Relaxed surfaces of Bi4Sm3 (P4/nmm)

Miller indices refer to the conventional cell with roughly a = 4.5 Å, c = 21.6 Å. A slab's termination, or an adsorbate's site, needn't be the most stable one. Unless it was free, the lattice is the bulk crystal's, which may come from another functional.

A (001) slab (8 Bi and 6 Sm atoms), relaxed in r2SCAN+rVV10 with the first 6 atoms held:
14
Lattice="4.5456 0 0 0 4.5456 0 0 0 34.3325" pbc="T T F"
Bi 3.409 3.409 13.671
Sm 1.136 1.136 13.763
Bi 1.136 1.136 16.932
Sm 3.409 3.409 16.859
Sm 1.136 1.136 20.125
Bi 3.409 3.409 20.052
Bi 3.409 1.136 7.688
Bi 1.136 3.409 7.688
Sm 3.409 3.409 10.418
Bi 1.136 1.136 10.635
Bi 1.136 1.136 23.267
Sm 3.409 3.409 23.274
Sm 1.136 1.136 26.347
Bi 3.409 3.409 26.561

A (001) slab (16 Bi and 12 Sm atoms), relaxed in r2SCAN+rVV10:
28
Lattice="4.5456 0 0 0 9.0912 0 0 0 36.9843" pbc="T T F"
Bi 3.409 5.161 7.372
Bi 1.136 7.164 7.487
Bi 1.136 3.489 10.438
Sm 3.409 5.79 10.486
Bi 1.136 8.118 10.456
Sm 3.409 1.335 10.661
Bi 3.409 1.151 13.732
Sm 1.136 3.469 13.673
Bi 3.409 5.713 13.71
Sm 1.136 7.953 13.734
Sm 3.409 1.152 16.916
Bi 1.136 3.414 16.877
Sm 3.409 5.683 16.903
Bi 1.136 7.963 16.897
Bi 3.409 1.132 20.107
Sm 1.136 3.394 20.069
Bi 3.409 5.674 20.087
Sm 1.136 7.953 20.082
Sm 3.409 5.683 23.25
Sm 3.409 1.077 23.312
Bi 1.136 3.394 23.252
Bi 1.136 7.924 23.274
Sm 1.136 3.211 26.323
Bi 3.409 1.057 26.546
Bi 3.409 5.519 26.529
Sm 1.136 7.847 26.499
Bi 3.409 6.473 29.497
Bi 1.136 8.476 29.612
